Relaxed structures from a DFT study of BH2OH adsorbed on Mo(110)

They can include metastable forms and reference structures, such as a clean host or a free molecule. Learned potentials proposed many of the starting structures, and made any amorphous part.

A slab (BH3Mo64O), relaxed in rev-vdW-DF2 with the first 32 atoms held:
69
Lattice="10.9074 0 0 -3.6358 10.2836 0 0 0 22.5" pbc="T T F"
Mo 0 0 6
Mo 2.727 0 6
Mo 5.454 0 6
Mo 8.181 0 6
Mo -0.909 2.571 6
Mo 1.818 2.571 6
Mo 4.545 2.571 6
Mo 7.272 2.571 6
Mo -1.818 5.142 6
Mo 0.909 5.142 6
Mo 3.636 5.142 6
Mo 6.363 5.142 6
Mo -2.727 7.713 6
Mo 0 7.713 6
Mo 2.727 7.713 6
Mo 5.454 7.713 6
Mo 0.909 1.285 8.226
Mo 3.636 1.285 8.226
Mo 6.363 1.285 8.226
Mo 9.089 1.285 8.226
Mo 0 3.856 8.226
Mo 2.727 3.856 8.226
Mo 5.454 3.856 8.226
Mo 8.181 3.856 8.226
Mo -0.909 6.427 8.226
Mo 1.818 6.427 8.226
Mo 4.545 6.427 8.226
Mo 7.272 6.427 8.226
Mo -1.818 8.998 8.226
Mo 0.909 8.998 8.226
Mo 3.636 8.998 8.226
Mo 6.363 8.998 8.226
Mo 6.379 5.154 10.444
Mo -0.915 10.264 10.444
Mo 0.002 0.003 10.467
Mo 5.447 0.002 10.469
Mo 8.179 0.002 10.458
Mo -0.908 2.571 10.459
Mo 1.827 2.561 10.472
Mo 4.536 2.577 10.466
Mo 7.268 2.576 10.468
Mo -1.816 5.141 10.461
Mo 0.914 5.137 10.459
Mo 3.647 5.137 10.472
Mo -2.727 7.713 10.472
Mo 0.001 7.713 10.46
Mo 2.726 7.713 10.458
Mo 5.453 7.712 10.466
Mo 6.423 1.243 12.595
Mo 0.9 1.282 12.591
Mo 3.663 1.291 12.65
Mo 9.094 1.28 12.607
Mo 5.468 3.832 12.649
Mo -0.029 3.858 12.599
Mo 8.189 3.852 12.601
Mo -0.909 6.429 12.594
Mo 4.543 6.438 12.592
Mo 7.267 6.42 12.602
Mo 1.811 6.457 12.598
Mo -1.812 9.002 12.6
Mo 0.916 8.993 12.601
Mo 3.642 8.993 12.609
Mo 6.364 8.994 12.598
Mo 2.657 3.905 12.66
B 4.048 2.923 14.292
H 3.948 1.657 14.549
H 5.216 3.405 14.556
O 2.965 3.653 14.936
H 3.247 4.532 15.255

A slab (BH3Mo64O), relaxed in rev-vdW-DF2 with the first 32 atoms held:
69
Lattice="10.9074 0 0 -3.6358 10.2836 0 0 0 22.5" pbc="T T F"
Mo 0 0 6
Mo 2.727 0 6
Mo 5.454 0 6
Mo 8.181 0 6
Mo -0.909 2.571 6
Mo 1.818 2.571 6
Mo 4.545 2.571 6
Mo 7.272 2.571 6
Mo -1.818 5.142 6
Mo 0.909 5.142 6
Mo 3.636 5.142 6
Mo 6.363 5.142 6
Mo -2.727 7.713 6
Mo 0 7.713 6
Mo 2.727 7.713 6
Mo 5.454 7.713 6
Mo 0.909 1.285 8.226
Mo 3.636 1.285 8.226
Mo 6.363 1.285 8.226
Mo 9.089 1.285 8.226
Mo 0 3.856 8.226
Mo 2.727 3.856 8.226
Mo 5.454 3.856 8.226
Mo 8.181 3.856 8.226
Mo -0.909 6.427 8.226
Mo 1.818 6.427 8.226
Mo 4.545 6.427 8.226
Mo 7.272 6.427 8.226
Mo -1.818 8.998 8.226
Mo 0.909 8.998 8.226
Mo 3.636 8.998 8.226
Mo 6.363 8.998 8.226
Mo 0.892 5.133 10.446
Mo 2.726 0.001 10.455
Mo 8.182 0.013 10.457
Mo 10.905 -0.001 10.467
Mo 1.82 2.575 10.47
Mo 4.546 2.571 10.454
Mo 7.272 2.571 10.46
Mo 9.998 2.57 10.471
Mo -1.819 5.143 10.459
Mo 3.619 5.144 10.47
Mo 6.364 5.144 10.455
Mo -2.725 7.711 10.457
Mo 0.005 7.707 10.469
Mo 2.735 7.711 10.473
Mo 5.442 7.725 10.474
Mo 1.828 10.279 10.468
Mo 0.905 1.286 12.6
Mo 3.636 1.279 12.607
Mo 6.357 1.308 12.596
Mo 9.093 1.29 12.605
Mo 2.727 3.839 12.583
Mo 5.463 3.839 12.606
Mo 0.001 3.864 12.599
Mo 8.185 3.856 12.594
Mo -0.924 6.432 12.606
Mo 4.633 6.359 12.641
Mo 7.3 6.425 12.612
Mo -1.819 9.003 12.607
Mo 0.857 9.033 12.588
Mo 6.374 9.007 12.58
Mo 1.801 6.469 12.661
Mo 3.602 9.018 12.678
B 3.259 7.25 14.277
H 4.279 6.497 14.544
H 2.141 6.669 14.569
O 3.388 8.567 14.89
H 4.246 8.707 15.335
